Relaxed structures from a DFT study of the gas-phase reaction HfCl4 + SiF(OSiH3)3 → HfCl3F + SiCl(OSiH3)3; second reactant: a molecular model of a fluoride, surface modeled: silica

They can include metastable forms and fragments. Learned potentials proposed many of the starting structures.

A free molecule (3 Cl, 1 F and 1 Hf atoms, singlet), relaxed in ωB97X-D3(BJ):
5
pbc="F F F"
Hf 0.025 0.043 -0.054
Cl 1.838 -0.82 1.112
Cl -1.231 -1.687 -0.961
Cl -1.293 1.333 1.357
F 0.662 1.131 -1.456

The reactants' complex (4 Cl, 1 F, 9 H, 1 Hf, 3 O and 4 Si atoms, singlet), relaxed in ωB97X-D3(BJ):
22
pbc="F F F"
Hf 1.243 1.681 2.114
Cl 1.436 2.441 4.297
Cl -1.112 1.599 1.975
Cl 2.379 -0.354 2.296
Cl 2.318 3.408 0.975
F 0.966 0.902 -0.081
Si 0.003 -0.217 -0.809
O 0.903 -0.845 -1.972
Si 1.988 -2.089 -2.109
H 1.257 -3.378 -2.071
H 2.957 -2.022 -0.988
H 2.68 -1.928 -3.407
O -0.348 -1.303 0.305
Si -1.43 -1.838 1.436
H -0.895 -1.551 2.785
H -2.735 -1.168 1.229
H -1.571 -3.3 1.243
O -1.254 0.576 -1.38
Si -2.028 2.037 -1.437
H -1.095 3.103 -1.003
H -2.442 2.26 -2.842
H -3.217 1.986 -0.558
